Relaxed structures from a DFT study of Mo on Al's site paired with one Al vacancy in Al8Mo3 (C2/m)

They can include metastable forms and reference structures, such as a clean host or a free molecule. Learned potentials proposed many of the starting structures, and made any amorphous part.

A periodic cell (Al70Mo28), relaxed in r2SCAN:
98
Lattice="0 10.8969 0 7.2788 0 9.8477 6.4837 -5.4485 -9.8477" pbc="T T T"
Al 5.78 -3.633 -8.088
Al 5.786 -0.01 -8.088
Al 5.786 3.641 -8.088
Al 7.659 1.816 -7.178
Al 7.684 -1.828 -7.147
Al 7.684 5.46 -7.147
Mo 4.979 -1.814 -6.492
Mo 4.978 1.816 -6.485
Mo 4.979 5.446 -6.492
Al 6.827 -3.633 -5.331
Al 6.81 -0.076 -5.342
Al 6.81 3.708 -5.342
Mo 8.733 1.816 -4.659
Al 8.836 -1.851 -4.519
Al 4.236 -0.014 -4.507
Al 4.236 3.645 -4.507
Al 8.836 5.482 -4.519
Al 4.24 7.264 -4.508
Mo 10.7 -3.633 -3.357
Mo 6.094 -1.832 -3.353
Mo 10.674 0.018 -3.382
Mo 6.159 1.816 -3.393
Mo 10.674 3.613 -3.382
Mo 6.094 5.464 -3.353
Al 7.99 -3.633 -2.717
Al 3.408 -1.821 -2.715
Al 7.995 -0.026 -2.726
Al 3.404 1.816 -2.724
Al 7.995 3.657 -2.726
Al 3.408 5.453 -2.715
Al 9.882 -1.816 -1.769
Al 5.3 -0.003 -1.761
Al 9.832 1.816 -1.797
Al 5.3 3.635 -1.761
Al 9.882 5.447 -1.769
Al 5.292 7.264 -1.729
Al 11.851 -3.633 -0.886
Al 7.251 -1.826 -0.877
Al 2.685 -0.006 -0.878
Al 11.849 0.01 -0.888
Al 7.259 1.816 -0.872
Al 2.685 3.638 -0.878
Al 11.849 3.622 -0.888
Al 7.251 5.457 -0.877
Al 2.722 7.264 -0.861
Mo 9.184 -3.633 -0.005
Mo 4.599 -1.787 -0.025
Mo 0.001 -0.001 -0.002
Mo 9.181 0.002 0.002
Mo 4.59 1.816 0.004
Mo 0.001 3.632 -0.002
Mo 9.181 3.629 0.002
Mo 4.599 5.419 -0.025
Mo 0.027 7.264 0.035
Al 11.09 -1.816 0.885
Al 6.494 -0.006 0.89
Al 1.936 1.816 0.877
Al 11.088 1.816 0.896
Al 6.494 3.638 0.89
Al 11.09 5.447 0.885
Al 1.997 5.481 0.909
Al 6.406 7.264 0.888
Al 1.997 9.047 0.909
Al 8.439 -1.825 1.755
Al 3.89 -0.047 1.779
Al 8.46 1.816 1.769
Al 3.89 3.679 1.779
Al 8.439 5.457 1.755
Al 10.355 -0.006 2.736
Al 5.772 1.816 2.717
Al 10.355 3.637 2.736
Al 5.718 5.478 2.686
Al 10.35 7.264 2.725
Al 5.718 9.05 2.686
Mo 3.084 1.816 3.345
Mo 7.63 7.264 3.349
Mo 7.661 -0.004 3.358
Mo 7.661 3.636 3.358
Mo 3.045 5.47 3.449
Mo 3.045 9.058 3.449
Al 9.508 -1.825 4.511
Al 4.944 0.007 4.5
Al 9.512 1.816 4.512
Al 4.944 3.625 4.5
Al 9.508 5.457 4.511
Al 4.943 7.264 4.507
Al 6.939 1.816 5.334
Al 6.942 5.436 5.33
Al 6.942 9.092 5.33
Mo 8.797 -0.002 6.494
Mo 8.797 3.634 6.494
Mo 8.79 7.264 6.49
Al 6.105 -0.002 7.119
Al 6.105 3.634 7.119
Al 6.107 7.264 7.118
Al 7.996 1.816 8.087
Al 8.012 5.454 8.101
Al 8.012 9.074 8.101

A periodic cell (Al70Mo28), relaxed in r2SCAN:
98
Lattice="0 10.8969 0 7.2788 0 9.8477 6.4837 -5.4485 -9.8477" pbc="T T T"
Mo 6.493 1.815 -9.825
Al 5.808 -3.626 -8.077
Al 5.788 -0.017 -8.086
Al 5.765 3.643 -8.098
Al 7.647 1.812 -7.204
Al 7.691 5.478 -7.151
Al 7.708 -1.836 -7.107
Mo 4.974 -1.815 -6.484
Mo 4.983 1.816 -6.488
Mo 4.982 5.444 -6.491
Al 6.803 3.703 -5.354
Al 6.832 -3.642 -5.327
Al 6.801 -0.077 -5.339
Mo 8.715 1.803 -4.649
Al 8.834 -1.87 -4.516
Al 4.231 -0.016 -4.508
Al 4.235 3.644 -4.511
Al 8.841 5.491 -4.509
Al 4.243 7.267 -4.506
Mo 10.672 0.028 -3.377
Mo 6.164 1.81 -3.406
Mo 10.679 3.613 -3.391
Mo 6.095 5.455 -3.355
Mo 10.699 -3.635 -3.337
Mo 6.089 -1.829 -3.34
Al 7.989 -3.634 -2.699
Al 3.4 -1.819 -2.71
Al 7.997 -0.032 -2.726
Al 3.409 1.816 -2.727
Al 7.999 3.66 -2.733
Al 3.409 5.45 -2.721
Al 9.89 -1.813 -1.76
Al 5.301 0.003 -1.76
Al 9.824 1.82 -1.802
Al 9.888 5.444 -1.763
Al 5.29 7.26 -1.751
Al 5.304 3.631 -1.748
Al 11.859 -3.629 -0.882
Al 7.255 -1.817 -0.869
Al 2.684 0.02 -0.875
Al 11.849 0.008 -0.888
Al 7.256 1.822 -0.877
Al 2.725 3.63 -0.884
Al 11.845 3.624 -0.889
Al 7.253 5.442 -0.876
Al 2.678 7.25 -0.869
Mo 9.182 -3.632 0.003
Mo 0.004 0.001 0.001
Mo 9.181 0.004 0.001
Mo 4.606 1.795 -0.045
Mo 0.014 3.635 0.003
Mo 9.185 3.631 -0.004
Mo 4.604 5.47 -0.031
Mo 4.588 9.084 0.019
Al 11.097 -1.817 0.891
Al 6.494 0.012 0.895
Al 11.086 1.814 0.891
Al 2.007 1.887 0.913
Al 6.419 3.633 0.878
Al 1.998 5.364 0.913
Al 11.094 5.453 0.886
Al 6.489 7.255 0.899
Al 1.937 9.1 0.878
Al 3.87 7.217 1.745
Al 8.464 -1.816 1.771
Al 3.89 0.049 1.78
Al 8.437 1.824 1.754
Al 8.441 5.443 1.756
Al 10.355 0.004 2.736
Al 5.708 1.875 2.683
Al 10.352 3.633 2.729
Al 5.712 5.388 2.691
Al 10.356 7.261 2.731
Al 5.774 9.09 2.716
Mo 7.649 3.633 3.347
Mo 7.661 0.005 3.358
Mo 3.06 1.809 3.403
Mo 7.65 7.261 3.361
Mo 3.072 9.049 3.396
Mo 3.036 5.492 3.47
Al 9.51 -1.823 4.51
Al 4.942 0.034 4.499
Al 9.506 1.818 4.511
Al 4.893 3.611 4.499
Al 9.508 5.453 4.509
Al 4.976 7.259 4.508
Al 6.934 1.82 5.325
Al 6.942 5.434 5.328
Al 6.944 9.095 5.339
Mo 8.797 0.001 6.495
Mo 8.796 3.633 6.484
Mo 8.791 7.264 6.497
Al 6.106 0.007 7.12
Al 6.101 3.631 7.108
Al 6.108 7.262 7.127
Al 8.01 1.824 8.095
Al 8.008 5.442 8.097
Al 7.997 9.082 8.093

A periodic cell (Al70Mo28), relaxed in r2SCAN:
98
Lattice="0 10.8969 0 7.2788 0 9.8477 6.4837 -5.4485 -9.8477" pbc="T T T"
Mo 6.487 1.816 -9.83
Al 5.767 -3.631 -8.095
Al 5.757 -0.011 -8.095
Al 5.751 3.641 -8.1
Al 7.647 1.818 -7.184
Al 7.67 -1.848 -7.145
Al 7.67 5.476 -7.15
Mo 4.974 -1.816 -6.49
Mo 4.984 1.812 -6.486
Mo 4.976 5.451 -6.507
Al 6.804 -0.106 -5.35
Al 6.817 -3.634 -5.316
Al 6.814 3.74 -5.336
Mo 8.655 1.803 -4.617
Al 8.835 -1.866 -4.497
Al 4.237 -0.015 -4.502
Al 4.292 3.662 -4.494
Al 8.829 5.51 -4.501
Al 4.244 7.248 -4.495
Mo 6.243 1.81 -3.479
Mo 10.697 -3.631 -3.35
Mo 10.663 0.022 -3.384
Mo 10.668 3.611 -3.392
Mo 6.114 5.465 -3.385
Mo 6.086 -1.823 -3.335
Al 7.97 -3.64 -2.689
Al 3.413 -1.82 -2.714
Al 7.99 -0.042 -2.696
Al 3.471 1.864 -2.696
Al 7.964 3.682 -2.74
Al 3.471 5.401 -2.68
Al 9.886 -1.817 -1.759
Al 5.316 0.055 -1.772
Al 9.772 1.824 -1.817
Al 9.857 5.443 -1.77
Al 5.293 7.216 -1.764
Al 11.847 -3.636 -0.887
Al 7.246 -1.823 -0.871
Al 2.698 0.009 -0.9
Al 11.835 0.017 -0.893
Al 7.184 1.892 -0.912
Al 2.775 3.629 -0.884
Al 11.829 3.619 -0.899
Al 7.181 5.386 -0.905
Al 2.688 7.256 -0.889
Mo 9.177 -3.633 0
Mo 4.595 -1.814 -0.009
Mo 13.758 -1.816 0.002
Mo 9.176 0.004 -0.003
Mo 4.58 1.791 0.028
Mo 9.165 3.63 -0.002
Mo 4.577 5.47 0.043
Al 11.084 -1.816 0.881
Al 6.504 0.016 0.872
Al 1.937 1.82 0.868
Al 11.075 1.819 0.891
Al 6.461 3.633 0.882
Al 1.931 5.423 0.879
Al 11.08 5.445 0.881
Al 6.495 7.25 0.881
Al 1.927 9.099 0.873
Al 3.864 7.265 1.743
Al 8.464 -1.817 1.762
Al 3.894 -0.003 1.77
Al 8.448 1.823 1.757
Al 3.89 3.633 1.752
Al 8.45 5.443 1.757
Al 10.356 0.003 2.738
Al 5.776 1.816 2.724
Al 10.361 3.633 2.748
Al 5.773 5.443 2.724
Al 10.354 7.259 2.729
Al 5.782 9.085 2.716
Mo 7.666 0 3.358
Mo 3.08 1.818 3.362
Mo 7.668 3.633 3.369
Mo 3.059 5.459 3.41
Mo 7.655 7.264 3.359
Mo 3.061 9.061 3.408
Al 9.522 -1.827 4.514
Al 4.938 0.012 4.512
Al 9.531 1.82 4.53
Al 4.941 3.618 4.515
Al 9.527 5.453 4.525
Al 4.941 7.266 4.521
Al 6.954 1.816 5.341
Al 6.959 5.44 5.343
Al 6.954 9.089 5.342
Mo 8.805 0.004 6.491
Mo 8.819 3.631 6.505
Mo 8.793 7.26 6.494
Al 6.104 0.003 7.119
Al 6.109 3.632 7.125
Al 6.101 7.261 7.124
Al 8.021 1.822 8.094
Al 8.021 5.441 8.099
Al 7.996 9.081 8.083
Mo 7.278 -0.001 9.843

A periodic cell (Al70Mo28), relaxed in r2SCAN:
98
Lattice="0 10.8969 0 7.2788 0 9.8477 6.4837 -5.4485 -9.8477" pbc="T T T"
Al 5.768 -3.631 -8.095
Al 5.754 -0.008 -8.098
Al 5.754 3.643 -8.098
Al 7.657 1.817 -7.179
Al 7.675 -1.841 -7.144
Al 7.675 5.475 -7.144
Mo 4.984 -1.819 -6.485
Mo 4.993 1.817 -6.478
Mo 4.984 5.454 -6.485
Al 6.805 -0.089 -5.362
Al 6.805 3.723 -5.362
Al 6.832 -3.631 -5.321
Mo 8.675 1.817 -4.575
Al 8.816 -1.813 -4.463
Al 4.241 -0.012 -4.51
Al 4.241 3.647 -4.51
Al 8.816 5.448 -4.463
Al 4.24 7.266 -4.499
Mo 6.168 1.817 -3.513
Mo 10.691 -3.631 -3.357
Mo 10.656 0.043 -3.376
Mo 10.656 3.592 -3.376
Mo 6.09 -1.807 -3.336
Mo 6.09 5.442 -3.336
Al 7.975 -3.631 -2.692
Al 3.413 -1.801 -2.715
Al 3.401 1.817 -2.73
Al 3.413 5.435 -2.715
Al 7.969 0.054 -2.592
Al 7.969 3.58 -2.592
Al 9.877 -1.814 -1.769
Al 9.878 5.449 -1.769
Al 5.296 7.266 -1.762
Al 5.363 0.09 -1.742
Al 9.75 1.817 -1.727
Al 5.364 3.544 -1.741
Al 11.847 -3.631 -0.89
Al 7.258 -1.795 -0.855
Al 2.682 0.011 -0.898
Al 11.837 0.012 -0.884
Al 2.682 3.623 -0.898
Al 11.837 3.623 -0.884
Al 7.258 5.429 -0.855
Al 2.682 7.266 -0.892
Mo 9.177 -3.631 0.001
Mo 4.591 -1.801 -0.011
Mo 0.002 0.002 -0.003
Mo 9.239 -0.047 0.029
Mo 4.504 1.817 0.013
Mo 0.002 3.633 -0.003
Mo 9.239 3.681 0.028
Mo 4.591 5.436 -0.011
Mo 0.021 7.266 0.018
Al 6.566 0.179 0.755
Al 6.566 3.456 0.755
Al 11.088 -1.818 0.883
Al 1.929 1.817 0.875
Al 11.091 1.817 0.885
Al 1.932 5.429 0.876
Al 11.088 5.453 0.883
Al 6.497 7.266 0.878
Al 1.932 9.102 0.876
Al 8.502 1.817 1.724
Al 3.885 7.266 1.744
Al 8.452 -1.813 1.759
Al 3.914 -0.001 1.791
Al 3.914 3.636 1.791
Al 8.452 5.447 1.759
Al 10.367 -0.003 2.72
Al 5.784 1.817 2.712
Al 10.367 3.637 2.72
Al 5.8 5.401 2.666
Al 10.355 7.266 2.734
Al 5.8 9.13 2.666
Mo 7.673 0.013 3.351
Mo 3.071 1.817 3.375
Mo 7.673 3.622 3.351
Mo 3.063 5.473 3.408
Mo 7.647 7.266 3.351
Mo 3.063 9.058 3.408
Al 9.516 -1.814 4.509
Al 4.929 0.007 4.511
Al 9.511 1.817 4.502
Al 4.929 3.628 4.511
Al 9.516 5.449 4.509
Al 4.954 7.266 4.494
Al 6.938 1.817 5.327
Al 6.945 5.443 5.326
Al 6.945 9.089 5.326
Mo 8.79 0 6.483
Mo 8.79 3.635 6.483
Mo 8.792 7.266 6.489
Al 6.094 -0.004 7.112
Al 6.094 3.639 7.112
Al 6.094 7.266 7.125
Al 7.987 1.817 8.073
Al 7.986 5.449 8.08
Al 7.986 9.083 8.08

A periodic cell (Al70Mo28), relaxed in r2SCAN:
98
Lattice="0 10.8969 0 7.2788 0 9.8477 6.4837 -5.4485 -9.8477" pbc="T T T"
Al 5.771 -3.629 -8.092
Al 5.769 -0.004 -8.084
Al 5.753 3.639 -8.098
Al 7.677 5.47 -7.158
Al 7.673 -1.837 -7.116
Al 7.661 1.826 -7.143
Mo 4.983 -1.814 -6.488
Mo 4.985 1.817 -6.472
Mo 4.974 5.449 -6.497
Al 6.736 3.742 -5.367
Al 6.844 -3.66 -5.321
Al 6.853 -0.062 -5.333
Al 8.831 -1.873 -4.482
Al 4.263 -0.02 -4.511
Mo 8.627 2.012 -4.5
Al 4.231 3.653 -4.494
Al 4.258 7.258 -4.496
Al 8.779 5.31 -4.402
Mo 10.645 0.047 -3.377
Mo 6.179 1.787 -3.438
Mo 10.755 3.603 -3.434
Mo 6.05 5.485 -3.368
Mo 10.689 -3.653 -3.346
Mo 6.106 -1.825 -3.347
Al 7.985 -3.679 -2.7
Al 3.411 -1.815 -2.723
Al 8.006 -0.008 -2.71
Al 3.402 1.809 -2.731
Al 3.407 5.461 -2.725
Al 9.88 -1.815 -1.772
Al 5.334 0.014 -1.758
Al 9.748 1.917 -1.844
Al 5.302 3.623 -1.82
Al 9.831 5.355 -1.796
Al 5.303 7.257 -1.754
Al 7.292 1.958 -0.965
Al 7.289 5.302 -0.977
Al 11.835 -3.648 -0.892
Al 7.269 -1.823 -0.881
Al 2.686 0.004 -0.89
Al 11.821 0.033 -0.897
Al 2.681 3.636 -0.891
Al 11.831 3.618 -0.889
Al 2.676 7.262 -0.884
Mo 4.601 -1.815 -0.003
Mo 0.012 0.003 0.002
Mo 9.188 0.018 -0.008
Mo 4.585 1.827 -0.005
Mo 0.004 3.636 0.004
Mo 4.581 5.436 0.006
Mo 0.016 7.265 0.022
Mo 9.189 7.25 -0.011
Mo 9.214 3.632 0.09
Al 6.527 0.049 0.849
Al 6.522 7.212 0.85
Al 11.094 -1.812 0.873
Al 1.932 1.824 0.879
Al 11.089 1.818 0.898
Al 6.506 3.635 0.898
Al 1.926 5.436 0.897
Al 11.092 5.446 0.884
Al 1.93 9.091 0.881
Al 8.466 -1.815 1.744
Al 3.905 -0.001 1.776
Al 8.467 1.815 1.777
Al 3.89 3.639 1.802
Al 8.466 5.454 1.774
Al 3.885 7.262 1.759
Al 10.364 -0.005 2.738
Al 5.779 1.815 2.739
Al 10.359 3.635 2.724
Al 5.775 5.449 2.739
Al 10.361 7.273 2.728
Al 5.795 9.085 2.694
Mo 7.671 0 3.352
Mo 3.074 1.801 3.376
Mo 7.657 3.635 3.372
Mo 3.054 5.485 3.43
Mo 7.66 7.267 3.352
Mo 3.069 9.077 3.396
Al 9.518 -1.823 4.517
Al 4.927 0.011 4.51
Al 9.521 1.817 4.516
Al 4.926 3.628 4.528
Al 9.516 5.458 4.509
Al 4.926 7.262 4.511
Al 6.941 1.812 5.34
Al 6.949 5.448 5.342
Al 6.935 9.089 5.331
Mo 8.805 0.003 6.494
Mo 8.789 3.633 6.496
Mo 8.791 7.266 6.495
Al 6.103 -0.004 7.118
Al 6.085 3.635 7.122
Al 6.103 7.27 7.12
Al 7.981 1.817 8.082
Al 7.979 5.45 8.084
Al 7.981 9.083 8.083

A periodic cell (Al70Mo28), relaxed in r2SCAN:
98
Lattice="0 10.8969 0 7.2788 0 9.8477 6.4837 -5.4485 -9.8477" pbc="T T T"
Mo 6.484 -1.814 -9.837
Al 5.747 -3.684 -8.107
Al 5.802 0.048 -8.065
Al 7.64 -1.855 -7.172
Al 7.579 5.402 -7.207
Mo 7.654 1.881 -6.846
Mo 4.957 -1.83 -6.511
Mo 4.94 5.457 -6.468
Mo 4.983 1.804 -6.435
Al 6.817 -3.66 -5.366
Al 6.769 -0.133 -5.326
Al 6.737 3.793 -5.289
Al 8.839 -1.864 -4.514
Al 4.211 -0.029 -4.538
Al 4.201 3.655 -4.549
Al 8.853 5.496 -4.509
Al 4.242 7.255 -4.538
Al 8.865 1.83 -4.425
Mo 10.691 -3.632 -3.358
Mo 6.105 -1.824 -3.367
Mo 10.68 0.004 -3.392
Mo 6.135 1.818 -3.436
Mo 10.686 3.631 -3.389
Mo 6.104 5.461 -3.342
Al 7.995 -3.634 -2.707
Al 3.405 -1.826 -2.748
Al 7.998 -0.025 -2.721
Al 3.395 1.816 -2.745
Al 7.998 3.665 -2.714
Al 3.402 5.454 -2.738
Al 9.904 -1.816 -1.758
Al 5.294 0.007 -1.804
Al 5.299 3.624 -1.792
Al 5.287 7.269 -1.772
Al 9.922 1.821 -1.749
Al 9.921 5.445 -1.748
Al 11.855 -3.647 -0.872
Al 7.262 -1.818 -0.887
Al 2.669 -0.026 -0.891
Al 11.859 0.018 -0.869
Al 7.268 1.817 -0.908
Al 2.669 3.645 -0.883
Al 11.898 3.624 -0.876
Al 7.265 5.453 -0.881
Al 2.676 7.271 -0.905
Mo 9.178 -3.633 -0.008
Mo 4.602 -1.811 -0.02
Mo 9.175 0.003 -0.018
Mo 4.59 1.816 -0.021
Mo 9.185 3.628 -0.016
Mo 4.592 5.447 -0.009
Mo 0.02 7.238 -0.007
Al 11.101 -1.811 0.879
Al 6.508 0.008 0.871
Al 1.906 1.8 0.863
Al 11.161 1.877 0.927
Al 6.51 3.628 0.877
Al 11.159 5.372 0.911
Al 1.895 5.5 0.9
Al 6.507 7.264 0.882
Al 1.819 9.029 0.891
Al 3.848 -0.004 1.731
Al 3.85 7.281 1.734
Al 8.482 -1.816 1.76
Al 8.509 1.822 1.769
Al 3.863 3.632 1.751
Al 8.507 5.44 1.768
Al 10.365 -0.002 2.712
Al 5.77 1.813 2.703
Al 5.779 5.451 2.711
Al 10.368 7.251 2.71
Al 5.783 9.086 2.706
Al 10.39 3.634 2.755
Mo 7.659 0.003 3.342
Mo 3.067 1.81 3.339
Mo 7.649 3.631 3.35
Mo 7.654 7.264 3.346
Mo 3.037 5.486 3.372
Mo 3.063 9.073 3.377
Al 9.514 -1.829 4.502
Al 4.949 0.023 4.503
Al 9.505 1.808 4.505
Al 4.947 3.604 4.507
Al 9.517 5.464 4.507
Al 4.979 7.272 4.515
Al 6.947 1.816 5.337
Al 6.947 5.44 5.333
Al 6.95 9.089 5.332
Mo 8.798 -0.008 6.479
Mo 8.791 3.634 6.493
Mo 8.79 7.268 6.481
Al 6.11 -0.001 7.123
Al 6.102 3.632 7.127
Al 6.107 7.263 7.115
Al 7.991 1.81 8.09
Al 7.989 5.456 8.093
Al 7.992 9.072 8.109
Mo 7.293 0.013 9.812

A periodic cell (Al70Mo28), relaxed in r2SCAN:
98
Lattice="0 10.8969 0 7.2788 0 9.8477 6.4837 -5.4485 -9.8477" pbc="T T T"
Mo 6.486 1.793 -9.804
Mo 6.475 5.456 -9.819
Al 5.809 -3.534 -8.056
Al 5.885 -0.084 -7.987
Al 5.837 3.608 -8.023
Al 7.664 5.512 -7.166
Mo 7.739 1.761 -6.827
Mo 4.925 1.793 -6.467
Mo 4.955 5.481 -6.507
Mo 4.825 -1.831 -6.436
Al 6.857 -3.51 -5.437
Al 6.815 -0.279 -5.42
Al 6.771 3.761 -5.34
Al 8.905 -1.88 -4.554
Al 4.208 -0.027 -4.518
Al 4.203 3.658 -4.544
Al 8.841 5.501 -4.523
Al 4.239 7.257 -4.508
Al 8.881 1.816 -4.418
Mo 6.138 1.8 -3.491
Mo 10.696 -3.638 -3.355
Mo 6.095 -1.831 -3.389
Mo 10.689 0.002 -3.391
Mo 10.685 3.626 -3.385
Mo 6.102 5.46 -3.389
Al 7.99 -3.629 -2.726
Al 3.383 -1.822 -2.696
Al 7.992 -0.046 -2.75
Al 3.391 1.812 -2.742
Al 7.993 3.662 -2.736
Al 3.399 5.45 -2.734
Al 9.899 -1.821 -1.769
Al 5.286 0.009 -1.816
Al 9.901 1.811 -1.762
Al 5.298 3.617 -1.823
Al 9.9 5.448 -1.763
Al 5.283 7.259 -1.78
Al 11.846 -3.627 -0.882
Al 7.25 -1.822 -0.899
Al 11.851 -0.001 -0.886
Al 7.257 1.808 -0.927
Al 2.672 3.643 -0.885
Al 11.855 3.622 -0.866
Al 7.253 5.451 -0.899
Al 2.667 7.217 -0.861
Al 2.653 0.036 -0.837
Mo 4.589 -1.815 -0.014
Mo 9.16 0 -0.032
Mo 4.6 1.822 -0.029
Mo 9.172 3.626 -0.029
Mo 4.603 5.432 -0.019
Mo 9.163 7.261 -0.018
Al 11.094 -1.802 0.885
Al 6.503 0.002 0.862
Al 11.097 1.794 0.902
Al 6.503 3.623 0.863
Al 11.107 5.453 0.887
Al 6.5 7.262 0.875
Al 1.905 9.029 0.913
Al 1.879 1.976 0.983
Al 1.883 5.363 0.991
Al 3.869 0.01 1.735
Al 8.47 5.444 1.749
Al 3.864 7.253 1.743
Al 8.476 -1.817 1.756
Al 8.477 1.813 1.755
Al 3.869 3.626 1.789
Al 10.328 -0.011 2.723
Al 5.777 1.807 2.701
Al 10.352 3.644 2.717
Al 5.791 5.445 2.712
Al 10.335 7.26 2.705
Al 5.782 9.084 2.712
Mo 7.653 -0.002 3.346
Mo 7.664 3.629 3.344
Mo 7.65 7.261 3.349
Mo 3.131 1.78 3.361
Mo 3.119 5.492 3.408
Mo 3.076 9.066 3.379
Al 9.511 -1.832 4.511
Al 4.955 0.034 4.497
Al 9.505 1.812 4.497
Al 4.975 3.596 4.498
Al 9.502 5.463 4.504
Al 4.988 7.265 4.506
Al 6.952 1.811 5.34
Al 6.944 5.437 5.337
Al 6.946 9.09 5.335
Mo 8.79 -0.006 6.506
Mo 8.8 3.633 6.484
Mo 8.784 7.263 6.504
Al 6.103 -0.004 7.126
Al 6.103 3.627 7.131
Al 6.1 7.268 7.113
Al 7.994 1.812 8.091
Al 7.987 5.453 8.084
Al 7.996 9.074 8.124
Mo 7.242 3.64 9.775

A periodic cell (Al70Mo28), relaxed in r2SCAN:
98
Lattice="0 10.8969 0 7.2788 0 9.8477 6.4837 -5.4485 -9.8477" pbc="T T T"
Al 5.761 -3.633 -8.116
Al 5.855 0.029 -8.02
Al 5.855 3.602 -8.02
Al 7.67 -1.803 -7.217
Al 7.67 5.434 -7.217
Mo 7.769 1.816 -6.857
Mo 4.951 -1.831 -6.504
Mo 4.951 5.462 -6.504
Mo 4.912 1.816 -6.439
Al 6.817 -3.633 -5.376
Al 6.745 -0.138 -5.32
Al 6.745 3.769 -5.32
Al 8.845 -1.865 -4.518
Al 4.176 -0.09 -4.482
Al 4.176 3.721 -4.482
Al 8.845 5.496 -4.518
Al 4.229 7.264 -4.494
Al 8.877 1.816 -4.42
Mo 6.122 1.816 -3.462
Mo 10.691 -3.633 -3.364
Mo 6.097 -1.838 -3.358
Mo 10.672 -0.001 -3.399
Mo 10.672 3.633 -3.399
Mo 6.097 5.469 -3.358
Al 7.983 -3.633 -2.709
Al 7.985 -0.035 -2.728
Al 3.376 1.816 -2.739
Al 7.985 3.667 -2.728
Al 3.351 -1.956 -2.591
Al 3.351 5.587 -2.591
Al 9.895 -1.817 -1.767
Al 5.268 0.004 -1.817
Al 9.897 1.816 -1.768
Al 5.268 3.628 -1.817
Al 9.895 5.449 -1.767
Al 5.247 7.264 -1.707
Al 11.851 -3.633 -0.888
Al 7.254 -1.817 -0.884
Al 2.671 -0.043 -0.875
Al 11.851 0.015 -0.887
Al 7.252 1.816 -0.919
Al 11.851 3.617 -0.887
Al 2.671 3.674 -0.875
Al 7.254 5.448 -0.884
Mo 9.187 -3.633 -0.012
Mo 4.65 -1.765 0.014
Mo 9.171 0.004 -0.023
Mo 4.586 1.816 -0.029
Mo 13.674 1.816 0.044
Mo 9.171 3.627 -0.023
Mo 4.65 5.397 0.014
Al 1.913 1.816 0.839
Al 1.978 5.663 0.767
Al 1.978 8.865 0.767
Al 11.097 -1.796 0.877
Al 6.503 0.008 0.866
Al 11.083 1.816 0.902
Al 6.503 3.623 0.866
Al 11.097 5.427 0.877
Al 6.513 7.264 0.872
Al 3.862 0.007 1.731
Al 3.862 3.625 1.731
Al 3.935 7.264 1.72
Al 8.468 -1.812 1.755
Al 8.474 1.816 1.758
Al 8.467 5.444 1.755
Al 10.347 -0.011 2.734
Al 5.777 1.816 2.705
Al 10.347 3.643 2.734
Al 5.793 5.436 2.697
Al 10.354 7.264 2.707
Al 5.793 9.092 2.697
Mo 3.064 1.816 3.332
Mo 7.657 7.264 3.345
Mo 7.658 0.006 3.352
Mo 7.658 3.625 3.352
Mo 3.082 5.462 3.368
Mo 3.082 9.066 3.368
Al 9.502 -1.829 4.508
Al 4.962 0.029 4.51
Al 9.515 1.816 4.514
Al 4.962 3.602 4.51
Al 9.502 5.46 4.508
Al 4.981 7.264 4.501
Al 6.952 1.816 5.347
Al 6.944 5.442 5.335
Al 6.944 9.087 5.335
Mo 8.742 7.264 6.383
Mo 8.788 -0.023 6.502
Mo 8.788 3.654 6.502
Al 6.112 -0.016 7.13
Al 6.112 3.647 7.13
Al 6.097 7.264 7.113
Al 7.995 1.816 8.086
Al 8.049 5.538 8.12
Al 8.049 8.99 8.12
Mo 7.273 3.652 9.84
Mo 7.273 10.876 9.84
